Relaxed structures: Im-3m Li(110) on P4/mmm NbRu(111)

8 cells of Li(110) on 4 of NbRu(111), with [3-3-1] along [2-1-1]; the film is strained by +1.8% and −0.6% in the plane and −0.3% along its normal. The learned potential PET-MAD placed the film on the substrate, for up to three pairs of terminations. DFT then relaxed up to 6 Å on each side of the interface, with the rest of the substrate held and the rest of the film rigid, and the same atoms of each slab alone.

The interface (Li40Nb28Ru28), relaxed in r2SCAN+rVV10:
96
Lattice="6.4459 4.0209 0 -4.2973 8.0419 0 0 0 35.84" pbc="T T F"
Nb 0.01 4.514 6.944
Nb 4.307 4.514 6.944
Nb -2.139 8.535 6.944
Nb 2.159 8.535 6.944
Ru 0.005 1.8 7.755
Ru -2.143 5.822 7.755
Ru 2.154 5.822 7.755
Ru 0.005 9.842 7.755
Nb 2.154 3.143 8.387
Nb 0.005 7.164 8.387
Nb 4.303 7.164 8.387
Nb 2.154 11.185 8.387
Ru 0.005 4.478 9.439
Ru 4.302 4.478 9.439
Ru -2.144 8.498 9.439
Ru 2.153 8.498 9.439
Nb 0.003 1.842 10.376
Nb -2.146 5.863 10.376
Nb 2.152 5.863 10.376
Nb 0.003 9.884 10.376
Ru 2.15 3.173 11.2
Ru 0.001 7.194 11.2
Ru 4.298 7.194 11.2
Ru 2.15 11.214 11.2
Nb 0 4.593 12.197
Nb 4.297 4.593 12.197
Nb -2.149 8.614 12.197
Nb 2.149 8.614 12.197
Ru 0 2.008 13.105
Ru -2.149 6.029 13.105
Ru 2.149 6.029 13.105
Ru 0 10.05 13.105
Nb 2.15 3.413 13.96
Nb 0.002 7.436 13.955
Nb 4.306 7.437 13.959
Nb 2.15 11.462 13.958
Ru 0.005 4.807 14.95
Ru 4.311 4.823 14.948
Ru 2.158 8.838 14.942
Ru -2.145 8.831 14.952
Nb 2.157 6.109 15.834
Nb 0.002 10.132 15.839
Nb 0.025 2.087 15.876
Nb -2.132 6.119 15.85
Ru 2.161 3.456 16.609
Ru 0.009 7.471 16.605
Ru 4.315 7.473 16.602
Ru 2.166 11.486 16.594
Nb 4.306 4.718 17.745
Nb 2.153 8.716 17.722
Nb 0.002 4.707 17.775
Nb -2.139 8.72 17.831
Ru 0.02 2.019 18.349
Ru -2.146 6.049 18.32
Ru 2.165 6.063 18.292
Ru 0.011 10.088 18.291
Li 2.137 11.339 19.24
Li 2.171 3.416 19.292
Li 0.027 7.372 19.297
Li 4.335 7.388 19.327
Li 4.575 4.663 20.44
Li 2.182 8.884 20.359
Li 1.466 1.039 20.609
Li -0.001 4.607 20.596
Li -0.291 9.797 20.832
Li 2.342 6.127 20.851
Li -2.037 6.484 20.966
Li -0.409 2.192 22.12
Li 2.508 3.733 22.293
Li 0.412 7.446 22.403
Li 1.739 10.962 22.375
Li 3.751 8.123 22.455
Li 1.228 3.237 24.605
Li 4.182 3.74 24.605
Li -1.19 5.751 24.605
Li 1.765 6.253 24.605
Li 4.719 6.756 24.605
Li -3.607 8.264 24.605
Li -0.653 8.766 24.605
Li 2.302 9.269 24.605
Li -0.52 1.479 27.016
Li 2.434 1.982 27.016
Li 0.017 4.495 27.016
Li 2.972 4.997 27.016
Li -2.4 7.008 27.016
Li 0.555 7.51 27.016
Li 3.509 8.013 27.016
Li 1.092 10.526 27.016
Li 1.228 3.246 29.375
Li 4.183 3.748 29.375
Li -1.189 5.759 29.375
Li 1.766 6.261 29.375
Li 4.72 6.764 29.375
Li -3.606 8.272 29.375
Li -0.652 8.775 29.375
Li 2.303 9.277 29.375

The strained slab of Im-3m Li(110) alone (Li40), relaxed in r2SCAN+rVV10:
40
Lattice="6.4459 4.0209 0 -4.2973 8.0419 0 0 0 23.04" pbc="T T F"
Li 1.326 3.339 6.753
Li 4.28 3.841 6.753
Li -1.091 5.852 6.753
Li 1.863 6.354 6.753
Li 4.818 6.857 6.753
Li -3.508 8.365 6.753
Li -0.554 8.867 6.753
Li 2.401 9.37 6.753
Li -0.42 1.573 9.11
Li 2.534 2.076 9.11
Li 0.117 4.589 9.11
Li 3.071 5.091 9.11
Li -2.3 7.102 9.11
Li 0.654 7.604 9.11
Li 3.608 8.107 9.11
Li 1.191 10.62 9.11
Li 1.326 3.33 11.517
Li 4.28 3.832 11.517
Li -1.091 5.843 11.517
Li 1.863 6.345 11.517
Li 4.817 6.848 11.517
Li -3.509 8.356 11.517
Li -0.554 8.859 11.517
Li 2.4 9.361 11.517
Li -0.422 1.571 13.929
Li 2.533 2.074 13.929
Li 0.116 4.587 13.929
Li 3.07 5.09 13.929
Li -2.302 7.1 13.929
Li 0.653 7.603 13.929
Li 3.607 8.105 13.929
Li 1.19 10.618 13.929
Li 1.327 3.338 16.287
Li 4.281 3.841 16.287
Li -1.091 5.851 16.287
Li 1.864 6.354 16.287
Li 4.818 6.856 16.287
Li -3.508 8.364 16.287
Li -0.553 8.867 16.287
Li 2.401 9.37 16.287

The interface (Li40Nb28Ru28), relaxed in r2SCAN+rVV10:
96
Lattice="6.4459 4.0209 0 -4.2973 8.0419 0 0 0 35.84" pbc="T T F"
Ru 0.005 1.937 6.711
Ru -2.143 5.958 6.711
Ru 2.154 5.958 6.711
Ru 0.005 9.979 6.711
Nb 2.156 3.343 7.252
Nb 0.008 7.364 7.252
Nb 4.305 7.364 7.252
Nb 2.156 11.385 7.252
Ru 0.006 4.62 8.386
Ru 4.304 4.62 8.386
Ru -2.142 8.641 8.386
Ru 2.155 8.641 8.386
Nb 0.005 1.983 9.107
Nb -2.143 6.003 9.107
Nb 2.154 6.003 9.107
Nb 0.005 10.024 9.107
Ru 2.153 3.306 10.021
Ru 0.004 7.327 10.021
Ru 4.302 7.327 10.021
Ru 2.153 11.348 10.021
Nb 0.002 4.678 11.024
Nb 4.3 4.678 11.024
Nb -2.146 8.698 11.024
Nb 2.151 8.698 11.024
Ru 0 2.008 11.885
Ru -2.149 6.029 11.885
Ru 2.149 6.029 11.885
Ru 0 10.05 11.885
Nb 2.149 3.444 12.793
Nb 0 7.465 12.793
Nb 4.297 7.465 12.793
Nb 2.149 11.486 12.793
Ru -0.007 4.676 13.595
Ru 2.175 8.724 13.609
Ru 4.264 4.979 13.762
Ru -2.117 9.035 13.781
Nb 0.256 10.445 14.54
Nb -0.043 2.259 14.65
Nb -2.048 6.364 14.65
Nb 1.908 6.23 14.775
Ru 2.148 3.574 15.394
Ru 4.267 7.609 15.388
Ru 0.064 8.01 15.638
Ru 2.171 11.974 15.656
Nb 2.39 9.333 16.314
Nb -0.042 5.268 16.383
Nb 4.106 5.167 16.51
Nb -2.079 9.216 16.465
Ru -0.018 2.451 17.281
Ru 0.033 10.606 17.309
Ru 2.191 6.815 17.438
Ru -2.135 6.869 17.52
Nb -1.996 4.128 17.895
Nb 2.015 4.068 17.897
Nb 0.11 8.021 18.169
Nb 2.064 11.983 18.209
Li 2.179 1.404 19.224
Li 4.15 5.506 19.34
Li 2.279 9.416 19.266
Li 0.071 5.46 19.551
Li 0.012 2.623 19.89
Li 4.213 2.757 19.959
Li -2.13 6.846 20.119
Li 2.232 6.925 20.052
Li 1.864 3.828 21.742
Li -0.052 8.67 21.707
Li -1.639 3.469 21.88
Li -3.062 8.798 22.049
Li 4.859 4.424 22.084
Li 2.591 9.752 22.191
Li -0.686 6.038 22.39
Li 2.171 6.593 22.579
Li -0.074 1.892 24.618
Li 2.881 2.395 24.618
Li 0.463 4.908 24.618
Li 3.418 5.411 24.618
Li -1.954 7.421 24.618
Li 1.001 7.924 24.618
Li 3.955 8.426 24.618
Li 1.538 10.94 24.618
Li -1.284 3.15 27.03
Li 1.67 3.652 27.03
Li 4.625 4.155 27.03
Li -0.747 6.165 27.03
Li 2.208 6.668 27.03
Li -3.164 8.678 27.03
Li -0.21 9.181 27.03
Li 2.745 9.684 27.03
Li -0.073 1.901 29.388
Li 2.881 2.403 29.388
Li 0.464 4.916 29.388
Li 3.419 5.419 29.388
Li -1.953 7.429 29.388
Li 1.002 7.932 29.388
Li 3.956 8.435 29.388
Li 1.539 10.948 29.388
